Relaxed structures: P6/mmm YSi2(11-20) on P21/m TaS3(10-2)

5 cells of YSi2(11-20) on 2 of TaS3(10-2), with [1-100] along [010]; the film is strained by +2.1% and −4.9% in the plane and +3.1% along its normal. The learned potential PET-MAD placed the film on the substrate, for up to three pairs of terminations. DFT then relaxed up to 6 Å on each side of the interface, with the rest of the substrate held and the rest of the film rigid, and the same atoms of each slab alone.

The interface (72 S, 60 Si, 24 Ta and 30 Y atoms), relaxed in r2SCAN+rVV10:
186
Lattice="6.6955 0 0 0 20.2998 0 0 0 40.32" pbc="T T F"
S 2.51 4.533 7.095
S 5.858 4.533 7.095
S 2.516 9.431 7.56
S 5.864 9.431 7.56
S 2.511 2.536 7.729
S 5.859 2.536 7.729
S 2.517 12.63 8.243
S 5.865 12.63 8.243
Ta 0.844 10.749 8.63
Ta 4.191 10.749 8.63
Ta 0.837 4.022 8.896
Ta 4.185 4.022 8.896
S 0.839 6.605 8.929
S 4.186 6.605 8.929
S 2.507 20.182 8.922
S 5.855 20.182 8.922
S 2.516 11.889 10.161
S 5.864 11.889 10.161
S 2.511 17.675 10.294
S 5.858 17.675 10.294
S 0.835 2.047 10.568
S 4.183 2.047 10.568
S 2.51 4.635 10.628
S 5.858 4.635 10.628
S 0.841 9.221 10.645
S 4.189 9.221 10.645
Ta 0.836 19.535 10.589
Ta 4.184 19.535 10.589
Ta 2.515 7.338 10.652
Ta 5.862 7.338 10.652
S 0.837 14.999 10.714
S 4.184 14.999 10.714
S 2.509 0.091 12.268
S 5.857 0.091 12.268
Ta 2.51 2.658 12.297
Ta 5.857 2.658 12.297
S 0.837 6.812 12.344
S 4.185 6.812 12.344
Ta 2.51 16.023 12.279
Ta 5.858 16.023 12.279
S 0.839 14.17 12.617
S 4.186 14.17 12.617
S 0.837 17.731 12.905
S 4.185 17.731 12.905
S 0.837 4.161 13.429
S 4.185 4.161 13.429
S 2.511 11.236 13.662
S 5.859 11.236 13.662
S 0.837 2.174 14.118
S 4.185 2.174 14.118
S 2.511 9.25 14.351
S 5.859 9.25 14.351
S 2.511 15.963 14.886
S 5.858 15.964 14.885
S 2.511 19.537 15.193
S 5.858 19.538 15.194
Ta 0.839 10.792 15.444
Ta 4.182 10.792 15.444
S 0.839 13.358 15.359
S 4.183 13.358 15.359
Ta 0.837 17.677 15.528
Ta 4.184 17.677 15.528
S 2.509 6.77 15.594
S 5.856 6.77 15.601
Ta 2.511 14.162 17.003
Ta 5.859 14.164 17.001
S 2.51 11.54 17.126
S 5.859 11.546 17.114
S 2.511 18.728 17.091
S 5.858 18.725 17.091
Ta 0.836 6.289 17.331
Ta 4.177 6.29 17.331
S 0.839 8.998 17.259
S 4.179 8.999 17.261
S 2.504 4.438 17.481
S 5.852 4.45 17.513
S 0.838 15.99 17.531
S 4.184 15.99 17.531
S 0.829 1.725 17.581
S 4.169 1.724 17.581
S 0.833 13.62 18.878
S 4.189 13.619 18.879
S 2.507 7.13 19
S 5.857 7.142 19.005
Ta 2.507 9.771 18.977
Ta 5.86 9.799 18.963
Ta 2.498 2.413 19.214
Ta 5.846 2.392 19.155
S 0.824 11.6 19.783
S 4.197 11.599 19.785
S 4.196 0.885 20.449
S 0.817 4.013 20.377
S 4.179 4.012 20.373
S 0.799 0.885 20.451
S 0.833 9.149 20.688
S 4.184 9.146 20.68
Si 3.677 2.494 21.949
Si 1.313 2.494 21.951
Y 5.838 4.639 22.616
Y 5.838 0.334 22.723
Si 1.327 6.597 22.821
Si 3.65 6.593 22.819
Si 1.321 14.649 22.793
Si 3.651 14.649 22.794
Si 1.323 18.62 22.801
Si 3.652 18.623 22.801
Y 5.835 8.617 22.901
Si 1.323 10.7 22.852
Si 3.651 10.699 22.861
Y 5.833 12.624 23.038
Y 5.834 16.662 23.079
Si 0.429 2.507 24.197
Si 4.55 2.507 24.199
Y 2.487 0.439 24.94
Y 2.487 4.541 24.943
Si 0.285 6.524 24.886
Si 4.689 6.527 24.885
Y 2.486 8.593 24.933
Si 0.297 10.591 24.925
Si 4.677 10.592 24.931
Si 0.296 14.652 24.906
Si 4.676 14.653 24.906
Y 2.485 16.681 24.944
Si 0.292 18.748 24.886
Si 4.681 18.748 24.887
Y 2.485 12.656 25.013
Si 1.286 2.49 26.85
Si 3.679 2.489 26.848
Si 1.345 6.549 26.958
Si 3.622 6.545 26.954
Y 5.831 8.579 27.028
Si 1.343 10.602 26.998
Si 3.619 10.599 26.997
Si 1.344 14.677 26.98
Si 3.62 14.675 26.977
Y 5.831 16.702 27.036
Si 1.344 18.732 26.962
Si 3.622 18.729 26.959
Y 5.831 0.429 27.066
Y 5.831 4.554 27.08
Y 5.83 12.645 27.058
Y 2.481 0.46 29.002
Si 0.275 2.486 29.041
Si 4.688 2.495 29.038
Y 2.481 4.52 29.002
Si 0.275 6.546 29.041
Si 4.688 6.555 29.038
Y 2.481 8.58 29.002
Si 0.275 10.606 29.041
Si 4.688 10.615 29.038
Y 2.481 12.64 29.002
Si 0.275 14.666 29.041
Si 4.688 14.675 29.038
Y 2.481 16.7 29.002
Si 0.275 18.726 29.041
Si 4.688 18.735 29.038
Y 5.829 0.459 31.128
Si 1.315 2.493 31.111
Si 3.648 2.489 31.108
Y 5.829 4.519 31.128
Si 3.648 6.549 31.108
Si 1.315 6.553 31.111
Y 5.829 8.579 31.128
Si 1.315 10.613 31.111
Si 3.648 10.608 31.108
Y 5.829 12.639 31.128
Si 1.315 14.673 31.111
Si 3.648 14.668 31.108
Y 5.829 16.699 31.128
Si 1.315 18.733 31.111
Si 3.648 18.728 31.108
Y 2.481 0.459 32.919
Y 2.481 4.519 32.919
Y 2.481 8.579 32.919
Y 2.481 12.639 32.919
Y 2.481 16.699 32.919
Si 0.313 2.489 33.236
Si 4.649 2.485 33.235
Si 0.313 6.549 33.236
Si 4.649 6.545 33.235
Si 0.313 10.609 33.236
Si 4.649 10.605 33.235
Si 0.313 14.669 33.236
Si 4.649 14.665 33.235
Si 0.313 18.729 33.236
Si 4.649 18.725 33.235

The strained slab of P6/mmm YSi2(11-20) alone (60 Si and 30 Y atoms), relaxed in r2SCAN+rVV10:
90
Lattice="6.6955 0 0 0 20.2998 0 0 0 24" pbc="T T F"
Si 1.312 2.493 6.786
Si 3.655 2.49 6.786
Si 3.655 6.55 6.786
Si 1.312 6.553 6.786
Si 1.312 10.613 6.786
Si 3.655 10.61 6.786
Si 1.312 14.673 6.786
Si 3.655 14.67 6.786
Si 1.312 18.733 6.786
Si 3.655 18.73 6.786
Y 5.831 0.462 7.104
Y 5.831 4.521 7.104
Y 5.831 8.581 7.104
Y 5.831 12.641 7.104
Y 5.831 16.701 7.104
Y 2.483 0.461 8.919
Si 0.298 2.49 8.907
Si 4.669 2.492 8.908
Y 2.483 4.521 8.919
Si 0.298 6.55 8.907
Si 4.669 6.552 8.908
Y 2.483 8.581 8.919
Si 0.298 10.61 8.907
Si 4.669 10.612 8.908
Y 2.483 12.641 8.919
Si 0.298 14.67 8.907
Si 4.669 14.672 8.908
Y 2.483 16.701 8.919
Si 0.298 18.73 8.907
Si 4.669 18.732 8.908
Y 5.83 0.462 11.037
Si 1.344 2.493 10.97
Si 3.619 2.489 10.968
Y 5.83 4.522 11.037
Si 3.619 6.549 10.968
Si 1.344 6.553 10.97
Y 5.83 8.582 11.037
Si 1.344 10.613 10.97
Si 3.619 10.609 10.968
Y 5.83 12.642 11.037
Si 1.344 14.673 10.97
Si 3.619 14.669 10.968
Y 5.83 16.702 11.037
Si 1.344 18.733 10.97
Si 3.619 18.729 10.968
Y 2.481 0.461 12.995
Si 0.275 2.488 13.034
Si 4.689 2.497 13.03
Y 2.481 4.521 12.995
Si 0.275 6.548 13.034
Si 4.689 6.556 13.03
Y 2.481 8.581 12.995
Si 0.275 10.607 13.034
Si 4.689 10.617 13.03
Y 2.481 12.641 12.995
Si 0.275 14.668 13.034
Si 4.689 14.676 13.03
Y 2.481 16.701 12.995
Si 0.275 18.727 13.034
Si 4.689 18.736 13.03
Y 5.83 0.46 15.121
Si 1.316 2.494 15.104
Si 3.648 2.49 15.101
Y 5.83 4.52 15.121
Si 3.648 6.55 15.101
Si 1.316 6.554 15.104
Y 5.83 8.58 15.121
Si 1.316 10.614 15.104
Si 3.648 10.61 15.101
Y 5.83 12.64 15.121
Si 1.316 14.674 15.104
Si 3.648 14.67 15.101
Y 5.83 16.7 15.121
Si 1.316 18.734 15.104
Si 3.648 18.73 15.101
Y 2.481 0.461 16.912
Y 2.481 4.521 16.912
Y 2.481 8.581 16.912
Y 2.481 12.64 16.912
Y 2.481 16.701 16.912
Si 0.314 2.49 17.229
Si 4.65 2.486 17.228
Si 4.65 6.546 17.228
Si 0.314 6.55 17.229
Si 0.314 10.61 17.229
Si 4.65 10.606 17.228
Si 0.314 14.67 17.229
Si 4.65 14.666 17.228
Si 0.314 18.73 17.229
Si 4.65 18.726 17.228

The interface (72 S, 60 Si, 24 Ta and 30 Y atoms), relaxed in r2SCAN+rVV10:
186
Lattice="6.6955 0 0 0 20.2998 0 0 0 43.2" pbc="T T F"
S 2.509 13.411 7.305
S 5.857 13.411 7.305
S 2.512 10.755 8.544
S 5.86 10.755 8.544
S 0.835 16.102 8.777
S 4.182 16.102 8.777
Ta 0.838 12.607 8.854
Ta 4.186 12.607 8.854
S 0.837 8.06 8.994
S 4.184 8.06 8.994
Ta 2.512 9.132 10.539
Ta 5.859 9.132 10.539
S 2.512 13.588 10.492
S 5.859 13.588 10.492
Ta 2.511 16.1 10.479
Ta 5.859 16.1 10.479
S 0.84 7.279 10.91
S 4.188 7.279 10.91
S 0.839 10.86 11.159
S 4.187 10.86 11.159
S 0.837 17.602 11.679
S 4.185 17.602 11.679
S 2.509 4.369 11.936
S 5.857 4.369 11.936
S 0.833 15.654 12.331
S 4.181 15.654 12.331
S 2.512 2.377 12.61
S 5.859 2.377 12.61
S 2.512 9.106 13.138
S 5.86 9.106 13.138
S 2.512 12.662 13.391
S 5.859 12.662 13.391
S 0.836 6.46 13.745
S 4.184 6.46 13.745
Ta 0.838 3.888 13.75
Ta 4.185 3.888 13.75
Ta 0.838 10.819 13.762
Ta 4.185 10.819 13.762
S 2.51 20.145 13.822
S 5.857 20.145 13.822
S 2.511 17.65 15.169
S 5.859 17.65 15.169
S 2.511 11.873 15.313
S 5.859 11.873 15.313
Ta 2.511 7.309 15.416
Ta 5.859 7.309 15.416
S 0.837 1.969 15.464
S 4.185 1.969 15.464
S 2.511 4.553 15.46
S 5.859 4.553 15.46
Ta 0.837 19.513 15.508
Ta 4.185 19.513 15.508
S 0.837 14.949 15.612
S 4.185 14.949 15.612
S 0.837 9.172 15.756
S 4.185 9.172 15.756
S 0.833 6.678 17.108
S 4.189 6.678 17.109
S 2.511 0.058 17.196
S 5.859 0.06 17.194
Ta 2.511 2.635 17.184
Ta 5.859 2.636 17.184
Ta 2.513 16.005 17.157
Ta 5.859 15.997 17.16
S 0.844 14.134 17.511
S 4.181 14.136 17.513
S 0.833 17.72 17.807
S 4.193 17.725 17.803
S 0.837 4.159 18.308
S 4.185 4.159 18.308
S 2.517 11.079 18.523
S 5.873 10.237 18.766
S 0.838 2.164 19.003
S 4.185 2.163 19.003
S 2.516 9.137 19.128
S 2.52 15.992 19.737
S 5.861 15.931 19.756
S 2.514 19.529 20.068
S 5.869 19.559 20.058
S 0.875 13.183 20.186
S 4.17 13.192 20.218
S 5.873 8.866 20.312
Ta 0.812 17.676 20.424
Ta 4.222 17.699 20.413
Ta 1.033 10.698 20.479
Ta 4.014 10.7 20.467
Ta 5.897 14.059 21.805
Ta 2.507 14.238 21.75
S 5.855 11.407 22.049
S 2.522 18.727 21.984
S 5.862 18.789 21.99
S 2.542 10.174 22.271
S 0.822 15.973 22.349
S 4.226 16.006 22.35
S 1.046 13.186 23.324
S 4.097 13.389 23.455
Y 4.119 15.609 25.135
Si 1.957 1.476 25.444
Si 6.306 1.471 25.444
Si 1.946 17.691 25.427
Si 6.296 17.685 25.441
Si 1.958 5.538 25.464
Si 6.308 5.547 25.47
Si 1.948 9.6 25.47
Si 6.301 9.618 25.465
Si 1.849 13.656 25.502
Y 4.108 11.65 25.597
Si 6.25 13.676 25.699
Y 4.129 19.738 25.695
Y 4.139 3.507 25.774
Y 4.128 7.583 25.75
Si 2.982 17.659 27.524
Si 5.286 17.66 27.547
Si 2.98 1.453 27.562
Si 5.303 1.453 27.57
Y 0.799 3.498 27.588
Si 2.979 5.547 27.58
Si 5.3 5.546 27.591
Y 0.799 7.579 27.606
Si 2.967 9.624 27.581
Si 5.291 9.613 27.581
Y 0.782 11.642 27.605
Si 2.958 13.69 27.579
Y 0.789 15.68 27.594
Y 0.796 19.723 27.559
Si 5.236 13.69 27.723
Si 6.391 1.465 29.627
Si 6.394 5.534 29.637
Si 6.389 9.604 29.629
Si 1.986 17.713 29.64
Si 6.387 17.717 29.61
Si 1.979 1.463 29.66
Y 4.191 3.502 29.716
Si 1.979 5.53 29.671
Y 4.187 7.568 29.729
Si 1.979 9.601 29.679
Y 4.186 11.612 29.734
Si 2.005 13.651 29.691
Si 6.43 13.658 29.69
Y 4.185 15.705 29.733
Y 4.187 19.738 29.725
Si 3.093 1.48 31.725
Si 5.375 1.47 31.728
Y 0.886 3.504 31.689
Si 3.093 5.539 31.725
Si 5.375 5.53 31.728
Y 0.886 7.564 31.689
Si 3.093 9.599 31.725
Si 5.375 9.591 31.728
Y 0.886 11.624 31.689
Si 3.093 13.659 31.725
Si 5.375 13.65 31.728
Y 0.886 15.684 31.689
Si 3.093 17.719 31.725
Si 5.375 17.71 31.728
Y 0.886 19.744 31.689
Si 2.052 1.473 33.796
Si 6.416 1.477 33.799
Y 4.234 3.503 33.816
Si 2.052 5.533 33.796
Si 6.416 5.537 33.799
Y 4.234 7.563 33.816
Si 2.052 9.593 33.796
Si 6.416 9.597 33.799
Y 4.234 11.623 33.816
Si 2.052 13.653 33.796
Si 6.416 13.657 33.799
Y 4.234 15.683 33.816
Si 2.052 17.713 33.796
Si 6.416 17.717 33.799
Y 4.234 19.743 33.816
Y 0.886 3.504 35.606
Y 0.886 7.564 35.606
Y 0.886 11.623 35.606
Y 0.886 15.683 35.606
Y 0.886 19.743 35.606
Si 3.054 1.469 35.922
Si 5.413 1.473 35.923
Si 3.054 5.529 35.922
Si 5.413 5.533 35.923
Si 3.054 9.589 35.922
Si 5.413 9.593 35.923
Si 3.054 13.649 35.922
Si 5.413 13.653 35.923
Si 3.054 17.709 35.922
Si 5.413 17.713 35.923
